Relaxed structures from a DFT study of Al(CH3)ClF adsorbed on Al-terminated Al3Ti(110)

They can include metastable forms and reference structures, such as a clean host or a free molecule. Learned potentials proposed many of the starting structures, and made any amorphous part.

A slab (Al67CClFH3Ti18), relaxed in rev-vdW-DF2 with the first 48 atoms held:
91
Lattice="10.842 0 0 -2.7105 12.9145 0 0 0 25" pbc="T T F"
Al 1.355 2.152 6
Al 4.066 2.152 6
Al 6.776 2.152 6
Al 9.487 2.152 6
Al -1.355 6.457 6
Al 1.355 6.457 6
Al 4.066 6.457 6
Al 6.776 6.457 6
Al -1.355 10.762 6
Al 1.355 10.762 6
Al 4.066 10.762 6
Al 6.776 10.762 6
Al 0 0 7.355
Ti 2.711 0 7.355
Al 5.421 0 7.355
Ti 8.132 0 7.355
Ti 0 4.305 7.355
Al 2.71 4.305 7.355
Ti 5.421 4.305 7.355
Al 8.132 4.305 7.355
Al 0 8.61 7.355
Ti 2.711 8.61 7.355
Al 5.421 8.61 7.355
Ti 8.131 8.61 7.355
Al 1.355 2.152 8.71
Al 4.066 2.152 8.71
Al 6.776 2.152 8.71
Al 9.487 2.152 8.71
Al -1.355 6.457 8.71
Al 1.355 6.457 8.71
Al 4.066 6.457 8.71
Al 6.776 6.457 8.71
Al -1.355 10.762 8.71
Al 1.355 10.762 8.71
Al 4.066 10.762 8.71
Al 6.776 10.762 8.71
Ti 0 0 10.066
Al 2.711 0 10.066
Ti 5.421 0 10.066
Al 8.132 0 10.066
Al 0 4.305 10.066
Ti 2.71 4.305 10.066
Al 5.421 4.305 10.066
Ti 8.132 4.305 10.066
Ti 0 8.61 10.066
Al 2.711 8.61 10.066
Ti 5.421 8.61 10.066
Al 8.131 8.61 10.066
Al 6.778 2.149 11.413
Al 9.49 2.15 11.411
Al 1.359 2.157 11.407
Al 4.07 2.154 11.411
Al 1.352 6.457 11.386
Al 4.06 6.465 11.424
Al 6.774 6.459 11.377
Al 9.485 6.453 11.408
Al -1.359 10.765 11.402
Al 1.352 10.763 11.369
Al 4.059 10.756 11.439
Al 6.771 10.763 11.391
Ti 2.712 0.004 12.778
Ti 0.003 4.306 12.781
Ti 5.429 4.32 12.784
Ti 2.679 8.607 12.789
Ti 8.123 8.61 12.768
Ti 5.427 12.895 12.797
Al -0.035 8.607 12.916
Al 5.409 8.611 12.936
Al 0.007 0.012 12.96
Al 2.719 4.342 12.999
Al 8.14 4.288 12.963
Al 2.719 12.885 13.005
Al 6.807 6.449 14.012
Al 1.318 6.475 14.006
Al 1.31 10.754 13.973
Al 6.805 10.77 14.031
Al 6.776 2.15 14.068
Al 9.487 2.148 14.067
Al 1.363 2.156 14.059
Al 4.075 2.166 14.062
Al 9.484 6.461 14.063
Al -1.362 10.759 14.053
Al 4.088 6.479 14.177
Al 4.1 10.748 14.195
Al 2.717 8.688 15.614
F 3.909 10.107 15.944
Cl 4.136 6.967 16.486
H 0.608 9.536 16.898
C 1.387 8.776 17.063
H 0.878 7.808 17.201
H 1.898 9.018 18.01

A slab (Al67CClFH3Ti18), relaxed in rev-vdW-DF2 with the first 48 atoms held:
91
Lattice="10.842 0 0 -2.7105 12.9145 0 0 0 25" pbc="T T F"
Al 1.355 2.152 6
Al 4.066 2.152 6
Al 6.776 2.152 6
Al 9.487 2.152 6
Al -1.355 6.457 6
Al 1.355 6.457 6
Al 4.066 6.457 6
Al 6.776 6.457 6
Al -1.355 10.762 6
Al 1.355 10.762 6
Al 4.066 10.762 6
Al 6.776 10.762 6
Al 0 0 7.355
Ti 2.711 0 7.355
Al 5.421 0 7.355
Ti 8.132 0 7.355
Ti 0 4.305 7.355
Al 2.71 4.305 7.355
Ti 5.421 4.305 7.355
Al 8.132 4.305 7.355
Al 0 8.61 7.355
Ti 2.711 8.61 7.355
Al 5.421 8.61 7.355
Ti 8.131 8.61 7.355
Al 1.355 2.152 8.71
Al 4.066 2.152 8.71
Al 6.776 2.152 8.71
Al 9.487 2.152 8.71
Al -1.355 6.457 8.71
Al 1.355 6.457 8.71
Al 4.066 6.457 8.71
Al 6.776 6.457 8.71
Al -1.355 10.762 8.71
Al 1.355 10.762 8.71
Al 4.066 10.762 8.71
Al 6.776 10.762 8.71
Ti 0 0 10.066
Al 2.711 0 10.066
Ti 5.421 0 10.066
Al 8.132 0 10.066
Al 0 4.305 10.066
Ti 2.71 4.305 10.066
Al 5.421 4.305 10.066
Ti 8.132 4.305 10.066
Ti 0 8.61 10.066
Al 2.711 8.61 10.066
Ti 5.421 8.61 10.066
Al 8.131 8.61 10.066
Al 4.067 2.15 11.379
Al 1.356 2.161 11.416
Al 6.775 2.151 11.373
Al 9.487 2.16 11.411
Al -1.354 6.457 11.397
Al 1.354 6.456 11.391
Al 4.064 6.457 11.409
Al 6.778 6.458 11.408
Al -1.356 10.765 11.41
Al 1.353 10.757 11.408
Al 4.068 10.759 11.409
Al 6.776 10.765 11.409
Ti 2.719 0.007 12.776
Ti 8.127 0.009 12.77
Ti 0 4.294 12.815
Ti 5.421 4.302 12.768
Ti 2.712 8.604 12.788
Ti 8.131 8.612 12.79
Al 2.722 4.28 12.935
Al 8.12 4.282 12.93
Al 2.714 12.881 12.944
Al -0.001 0.057 13.012
Al -0.002 8.604 12.982
Al 5.423 8.613 12.974
Al 4.11 2.13 14.01
Al 6.751 2.136 14.002
Al 1.371 6.446 14.016
Al 9.47 6.44 14.029
Al 1.434 2.124 14.143
Al 9.434 2.168 14.145
Al 4.071 6.449 14.062
Al 6.774 6.451 14.064
Al -1.352 10.776 14.063
Al 1.351 10.766 14.064
Al 4.072 10.767 14.066
Al 6.777 10.779 14.061
Al 0.159 4.092 15.658
F 1.395 2.704 15.911
Cl 9.29 2.645 16.468
H 1.353 5.914 17.075
C 0.449 5.292 17.189
H -0.402 5.979 17.331
H 0.566 4.703 18.113

A slab (Al67CClFH3Ti18), relaxed in rev-vdW-DF2 with the first 48 atoms held:
91
Lattice="10.842 0 0 -2.7105 12.9145 0 0 0 25" pbc="T T F"
Al 1.355 2.152 6
Al 4.066 2.152 6
Al 6.776 2.152 6
Al 9.487 2.152 6
Al -1.355 6.457 6
Al 1.355 6.457 6
Al 4.066 6.457 6
Al 6.776 6.457 6
Al -1.355 10.762 6
Al 1.355 10.762 6
Al 4.066 10.762 6
Al 6.776 10.762 6
Al 0 0 7.355
Ti 2.711 0 7.355
Al 5.421 0 7.355
Ti 8.132 0 7.355
Ti 0 4.305 7.355
Al 2.71 4.305 7.355
Ti 5.421 4.305 7.355
Al 8.132 4.305 7.355
Al 0 8.61 7.355
Ti 2.711 8.61 7.355
Al 5.421 8.61 7.355
Ti 8.131 8.61 7.355
Al 1.355 2.152 8.71
Al 4.066 2.152 8.71
Al 6.776 2.152 8.71
Al 9.487 2.152 8.71
Al -1.355 6.457 8.71
Al 1.355 6.457 8.71
Al 4.066 6.457 8.71
Al 6.776 6.457 8.71
Al -1.355 10.762 8.71
Al 1.355 10.762 8.71
Al 4.066 10.762 8.71
Al 6.776 10.762 8.71
Ti 0 0 10.066
Al 2.711 0 10.066
Ti 5.421 0 10.066
Al 8.132 0 10.066
Al 0 4.305 10.066
Ti 2.71 4.305 10.066
Al 5.421 4.305 10.066
Ti 8.132 4.305 10.066
Ti 0 8.61 10.066
Al 2.711 8.61 10.066
Ti 5.421 8.61 10.066
Al 8.131 8.61 10.066
Al 1.354 2.152 11.397
Al 4.064 2.151 11.408
Al 6.778 2.153 11.409
Al 9.488 2.154 11.391
Al 1.355 6.449 11.41
Al 9.486 6.449 11.416
Al 4.067 6.458 11.372
Al 6.775 6.46 11.38
Al -1.355 10.759 11.41
Al 1.355 10.759 11.409
Al 4.064 10.766 11.409
Al 6.779 10.767 11.408
Ti 8.13 0.006 12.788
Ti 0.001 4.315 12.815
Ti 5.422 4.308 12.768
Ti 2.716 8.601 12.77
Ti 8.124 8.603 12.776
Ti 0.001 12.912 12.79
Al 2.723 4.327 12.93
Al 8.121 4.33 12.934
Al 5.418 8.643 12.944
Al 0.002 0.006 12.982
Al 0.001 8.553 13.012
Al 2.71 12.911 12.974
Al 1.373 2.17 14.028
Al 9.472 2.164 14.016
Al 4.093 6.473 14.002
Al 6.733 6.479 14.01
Al 4.069 2.159 14.064
Al 6.771 2.161 14.062
Al 1.409 6.444 14.144
Al 9.409 6.484 14.144
Al -1.358 10.748 14.062
Al 1.356 10.745 14.06
Al 4.061 10.757 14.066
Al 6.781 10.759 14.064
Al -0.149 4.519 15.658
F 9.45 5.902 15.912
Cl 1.556 5.978 16.466
H 9.531 2.68 17.081
C -0.42 3.322 17.194
H 0.445 2.654 17.341
H -0.551 3.913 18.116

A slab (Al67CClFH3Ti18), relaxed in rev-vdW-DF2 with the first 48 atoms held:
91
Lattice="10.842 0 0 -2.7105 12.9145 0 0 0 25" pbc="T T F"
Al 1.355 2.152 6
Al 4.066 2.152 6
Al 6.776 2.152 6
Al 9.487 2.152 6
Al -1.355 6.457 6
Al 1.355 6.457 6
Al 4.066 6.457 6
Al 6.776 6.457 6
Al -1.355 10.762 6
Al 1.355 10.762 6
Al 4.066 10.762 6
Al 6.776 10.762 6
Al 0 0 7.355
Ti 2.711 0 7.355
Al 5.421 0 7.355
Ti 8.132 0 7.355
Ti 0 4.305 7.355
Al 2.71 4.305 7.355
Ti 5.421 4.305 7.355
Al 8.132 4.305 7.355
Al 0 8.61 7.355
Ti 2.711 8.61 7.355
Al 5.421 8.61 7.355
Ti 8.131 8.61 7.355
Al 1.355 2.152 8.71
Al 4.066 2.152 8.71
Al 6.776 2.152 8.71
Al 9.487 2.152 8.71
Al -1.355 6.457 8.71
Al 1.355 6.457 8.71
Al 4.066 6.457 8.71
Al 6.776 6.457 8.71
Al -1.355 10.762 8.71
Al 1.355 10.762 8.71
Al 4.066 10.762 8.71
Al 6.776 10.762 8.71
Ti 0 0 10.066
Al 2.711 0 10.066
Ti 5.421 0 10.066
Al 8.132 0 10.066
Al 0 4.305 10.066
Ti 2.71 4.305 10.066
Al 5.421 4.305 10.066
Ti 8.132 4.305 10.066
Ti 0 8.61 10.066
Al 2.711 8.61 10.066
Ti 5.421 8.61 10.066
Al 8.131 8.61 10.066
Al 1.358 2.149 11.378
Al 4.069 2.147 11.403
Al 6.779 2.151 11.389
Al 9.491 2.157 11.435
Al -1.347 6.45 11.44
Al 1.362 6.458 11.38
Al 4.071 6.463 11.405
Al 6.779 6.459 11.374
Al -1.361 10.761 11.414
Al 1.35 10.758 11.41
Al 4.062 10.765 11.412
Al 6.774 10.765 11.415
Ti 0.03 4.304 12.748
Ti 2.707 0.002 12.785
Ti 8.125 0.022 12.801
Ti 5.429 4.304 12.766
Ti 2.707 8.606 12.784
Ti 8.124 8.59 12.795
Al 2.742 4.306 12.905
Al 8.143 4.307 12.911
Al -0.005 0.035 13.02
Al -0.01 8.565 13.026
Al 5.413 8.628 12.961
Al 2.701 12.904 12.962
Al 6.743 2.147 14.028
Al 1.383 2.193 14.001
Al 1.396 6.435 14.001
Al 6.741 6.464 14
Al 4.064 2.162 14.058
Al 4.067 6.447 14.059
Al -1.363 10.752 14.065
Al 1.345 10.762 14.062
Al 4.064 10.767 14.069
Al 6.777 10.765 14.069
Al 9.449 2.174 14.188
Al 9.462 6.408 14.231
Al -0.208 4.388 15.467
F 9.556 2.957 15.93
C 9.338 5.902 16.377
H 8.302 5.566 16.537
H -1.465 6.993 16.547
Cl 1.412 4.248 16.916
H -0.91 5.524 17.236

A slab (Al67CClFH3Ti18), relaxed in rev-vdW-DF2 with the first 48 atoms held:
91
Lattice="10.842 0 0 -2.7105 12.9145 0 0 0 25" pbc="T T F"
Al 1.355 2.152 6
Al 4.066 2.152 6
Al 6.776 2.152 6
Al 9.487 2.152 6
Al -1.355 6.457 6
Al 1.355 6.457 6
Al 4.066 6.457 6
Al 6.776 6.457 6
Al -1.355 10.762 6
Al 1.355 10.762 6
Al 4.066 10.762 6
Al 6.776 10.762 6
Al 0 0 7.355
Ti 2.711 0 7.355
Al 5.421 0 7.355
Ti 8.132 0 7.355
Ti 0 4.305 7.355
Al 2.71 4.305 7.355
Ti 5.421 4.305 7.355
Al 8.132 4.305 7.355
Al 0 8.61 7.355
Ti 2.711 8.61 7.355
Al 5.421 8.61 7.355
Ti 8.131 8.61 7.355
Al 1.355 2.152 8.71
Al 4.066 2.152 8.71
Al 6.776 2.152 8.71
Al 9.487 2.152 8.71
Al -1.355 6.457 8.71
Al 1.355 6.457 8.71
Al 4.066 6.457 8.71
Al 6.776 6.457 8.71
Al -1.355 10.762 8.71
Al 1.355 10.762 8.71
Al 4.066 10.762 8.71
Al 6.776 10.762 8.71
Ti 0 0 10.066
Al 2.711 0 10.066
Ti 5.421 0 10.066
Al 8.132 0 10.066
Al 0 4.305 10.066
Ti 2.71 4.305 10.066
Al 5.421 4.305 10.066
Ti 8.132 4.305 10.066
Ti 0 8.61 10.066
Al 2.711 8.61 10.066
Ti 5.421 8.61 10.066
Al 8.131 8.61 10.066
Al 1.356 2.155 11.393
Al 4.065 2.154 11.393
Al 6.775 2.155 11.409
Al 9.487 2.155 11.408
Al -1.356 6.46 11.41
Al 1.354 6.46 11.412
Al 4.063 6.452 11.409
Al 6.778 6.453 11.41
Al -1.357 10.768 11.421
Al 1.358 10.768 11.409
Al 4.067 10.758 11.382
Al 6.773 10.758 11.372
Ti -0.001 4.305 12.79
Ti 5.423 4.296 12.79
Ti 2.716 8.618 12.782
Ti 8.124 8.618 12.775
Ti -0.003 12.911 12.773
Ti 5.422 12.913 12.766
Al 5.421 8.578 12.945
Al 2.723 12.896 12.919
Al 8.119 12.888 12.927
Al 2.711 4.287 12.996
Al 8.132 4.307 12.975
Al 0 8.679 13.029
Al 1.342 2.126 14.037
Al 4.078 2.116 14.034
Al 4.105 10.748 14.015
Al 6.742 10.747 13.993
Al 6.779 2.142 14.064
Al 9.485 2.146 14.061
Al -1.353 6.472 14.059
Al 1.357 6.468 14.062
Al 4.06 6.458 14.066
Al 6.78 6.461 14.065
Al 1.442 10.763 14.134
Al -1.425 10.767 14.179
Al -0.1 12.587 15.493
F 1.295 11.42 15.903
H -1.62 10.046 16.41
C -1.495 11.143 16.358
H 8.374 11.601 16.592
Cl 2.62 1.176 17.065
H -0.825 11.339 17.217
